Relaxed crystal structures

Mg6TlIn3 (P21/m), relaxed in r2SCAN:
{"group": "P2_1/m", "cell": {"a": 9.928, "b": 4.535, "c": 10.071, "beta": 92.02}, "sites": [["Mg", "2e", 0.0452, 0.25, 0.4008], ["Mg", "2e", 0.2518, 0.25, 0.9978], ["Mg", "2e", 0.3448, 0.25, 0.3007], ["Mg", "2e", 0.4471, 0.25, 0.5982], ["Mg", "2e", 0.6478, 0.25, 0.1994], ["Mg", "2e", 0.8589, 0.25, 0.8005], ["Tl", "2e", 0.5599, 0.25, 0.8876], ["In", "2e", 0.1546, 0.25, 0.6957], ["In", "2e", 0.744, 0.25, 0.5097], ["In", "2e", 0.9503, 0.25, 0.1011]]}

Li6Au3Tl (P21/m), relaxed in r2SCAN:
{"group": "P2_1/m", "cell": {"a": 7.656, "b": 4.573, "c": 9.798, "beta": 109.18}, "sites": [["Li", "2e", 0.0354, 0.25, 0.4202], ["Li", "2e", 0.2141, 0.25, 0.9992], ["Li", "2e", 0.3372, 0.25, 0.3179], ["Li", "2e", 0.4282, 0.25, 0.6029], ["Li", "2e", 0.6702, 0.25, 0.2322], ["Li", "2e", 0.8603, 0.25, 0.8214], ["Au", "2e", 0.1334, 0.25, 0.707], ["Au", "2e", 0.7377, 0.25, 0.5242], ["Au", "2e", 0.9538, 0.25, 0.1284], ["Tl", "2e", 0.5454, 0.25, 0.9071]]}

TlHf3S6 (P-3m1), relaxed in r2SCAN:
{"group": "P-3m1", "cell": {"a": 3.621, "c": 20.724}, "sites": [["Tl", "1a", 0, 0, 0], ["Hf", "1b", 0, 0, 0.5], ["Hf", "2c", 0, 0, 0.2053], ["S", "2d", "1/3", "2/3", 0.133], ["S", "2d", "1/3", "2/3", 0.4304], ["S", "2d", "1/3", "2/3", 0.7259]]}

Li6TlSn3 (P21/m), relaxed in r2SCAN:
{"group": "P2_1/m", "cell": {"a": 8.216, "b": 4.802, "c": 10.757, "beta": 111.29}, "sites": [["Li", "2e", 0.0503, 0.25, 0.4367], ["Li", "2e", 0.2401, 0.25, 0.0178], ["Li", "2e", 0.3488, 0.25, 0.3443], ["Li", "2e", 0.4149, 0.25, 0.6269], ["Li", "2e", 0.6636, 0.25, 0.229], ["Li", "2e", 0.8182, 0.25, 0.8188], ["Tl", "2e", 0.5445, 0.25, 0.9194], ["Sn", "2e", 0.1001, 0.25, 0.7163], ["Sn", "2e", 0.7229, 0.25, 0.5239], ["Sn", "2e", 0.9578, 0.25, 0.1208]]}

Li6Cd3Tl (P21/m), relaxed in r2SCAN:
{"group": "P2_1/m", "cell": {"a": 8.214, "b": 4.633, "c": 9.887, "beta": 104.3}, "sites": [["Li", "2e", 0.0483, 0.25, 0.3975], ["Li", "2e", 0.2509, 0.25, 0.9941], ["Li", "2e", 0.3511, 0.25, 0.3002], ["Li", "2e", 0.4471, 0.25, 0.5983], ["Li", "2e", 0.6547, 0.25, 0.1978], ["Li", "2e", 0.8542, 0.25, 0.8022], ["Cd", "2e", 0.1447, 0.25, 0.6926], ["Cd", "2e", 0.7521, 0.25, 0.4997], ["Cd", "2e", 0.9554, 0.25, 0.1022], ["Tl", "2e", 0.5537, 0.25, 0.8931]]}

Mg6Cd3Tl (P21/m), relaxed in r2SCAN:
{"group": "P2_1/m", "cell": {"a": 8.406, "b": 5.025, "c": 11.083, "beta": 112.25}, "sites": [["Mg", "2e", 0.0089, 0.25, 0.1697], ["Mg", "2e", 0.0155, 0.25, 0.6713], ["Mg", "2e", 0.215, 0.25, 0.9827], ["Mg", "2e", 0.4262, 0.25, 0.7731], ["Mg", "2e", 0.6081, 0.25, 0.569], ["Mg", "2e", 0.7972, 0.25, 0.3756], ["Cd", "2e", 0.1953, 0.25, 0.4698], ["Cd", "2e", 0.3961, 0.25, 0.279], ["Cd", "2e", 0.8193, 0.25, 0.8632], ["Tl", "2e", 0.6246, 0.25, 0.0841]]}

Li6TlPb3 (P21/m), relaxed in r2SCAN:
{"group": "P2_1/m", "cell": {"a": 8.345, "b": 4.919, "c": 10.812, "beta": 110.39}, "sites": [["Li", "2e", 0.0511, 0.25, 0.4286], ["Li", "2e", 0.2469, 0.25, 0.0126], ["Li", "2e", 0.347, 0.25, 0.3354], ["Li", "2e", 0.4228, 0.25, 0.6283], ["Li", "2e", 0.6537, 0.25, 0.219], ["Li", "2e", 0.8226, 0.25, 0.8149], ["Tl", "2e", 0.5484, 0.25, 0.9174], ["Pb", "2e", 0.1119, 0.25, 0.7106], ["Pb", "2e", 0.7134, 0.25, 0.5189], ["Pb", "2e", 0.9588, 0.25, 0.1172]]}

Li6TlIn3 (P21/m), relaxed in r2SCAN:
{"group": "P2_1/m", "cell": {"a": 8.234, "b": 4.737, "c": 10.094, "beta": 105.69}, "sites": [["Li", "2e", 0.0483, 0.25, 0.3913], ["Li", "2e", 0.2529, 0.25, 0.9881], ["Li", "2e", 0.3521, 0.25, 0.3018], ["Li", "2e", 0.4526, 0.25, 0.6017], ["Li", "2e", 0.6569, 0.25, 0.1968], ["Li", "2e", 0.8558, 0.25, 0.794], ["Tl", "2e", 0.5617, 0.25, 0.8967], ["In", "2e", 0.1453, 0.25, 0.6828], ["In", "2e", 0.7472, 0.25, 0.4975], ["In", "2e", 0.9596, 0.25, 0.0939]]}

Li6Hg3Tl (P21/m), relaxed in r2SCAN:
{"group": "P2_1/m", "cell": {"a": 8.124, "b": 4.655, "c": 9.851, "beta": 105.26}, "sites": [["Li", "2e", 0.0402, 0.25, 0.4017], ["Li", "2e", 0.2399, 0.25, 0.9875], ["Li", "2e", 0.3453, 0.25, 0.2987], ["Li", "2e", 0.4405, 0.25, 0.5981], ["Li", "2e", 0.6635, 0.25, 0.2051], ["Li", "2e", 0.8603, 0.25, 0.8067], ["Hg", "2e", 0.1452, 0.25, 0.6912], ["Hg", "2e", 0.7392, 0.25, 0.5091], ["Hg", "2e", 0.965, 0.25, 0.1102], ["Tl", "2e", 0.5555, 0.25, 0.8976]]}

Li6Mg3Tl (P21/m), relaxed in r2SCAN:
{"group": "P2_1/m", "cell": {"a": 8.29, "b": 4.833, "c": 10.274, "beta": 106.67}, "sites": [["Li", "2e", 0.0432, 0.25, 0.4015], ["Li", "2e", 0.1443, 0.25, 0.7015], ["Li", "2e", 0.229, 0.25, 0.996], ["Li", "2e", 0.4426, 0.25, 0.6071], ["Li", "2e", 0.6555, 0.25, 0.2042], ["Li", "2e", 0.8628, 0.25, 0.8189], ["Mg", "2e", 0.3464, 0.25, 0.2996], ["Mg", "2e", 0.5537, 0.25, 0.9076], ["Mg", "2e", 0.7391, 0.25, 0.5101], ["Tl", "2e", 0.9471, 0.25, 0.1151]]}

Cs3Hg6Tl (R-3m), relaxed in r2SCAN:
{"group": "R-3m", "cell": {"a": 14.72, "c": 6.582}, "sites": [["Cs", "9d", 0.5, 0, 0.5], ["Hg", "18h", 0.0879, 0.9121, 0.3419], ["Tl", "3a", 0, 0, 0]]}

TlTi3Te6 (P-3m1), relaxed in r2SCAN:
{"group": "P-3m1", "cell": {"a": 3.836, "c": 22.559}, "sites": [["Tl", "1a", 0, 0, 0], ["Ti", "1b", 0, 0, 0.5], ["Ti", "2c", 0, 0, 0.1988], ["Te", "2d", "1/3", "2/3", 0.1233], ["Te", "2d", "1/3", "2/3", 0.4254], ["Te", "2d", "1/3", "2/3", 0.7275]]}

TlTi3S6 (P-3m1), relaxed in r2SCAN:
{"group": "P-3m1", "cell": {"a": 3.436, "c": 20.094}, "sites": [["Tl", "1a", 0, 0, 0], ["Ti", "1b", 0, 0, 0.5], ["Ti", "2c", 0, 0, 0.2065], ["S", "2d", "1/3", "2/3", 0.1344], ["S", "2d", "1/3", "2/3", 0.4305], ["S", "2d", "1/3", "2/3", 0.7251]]}
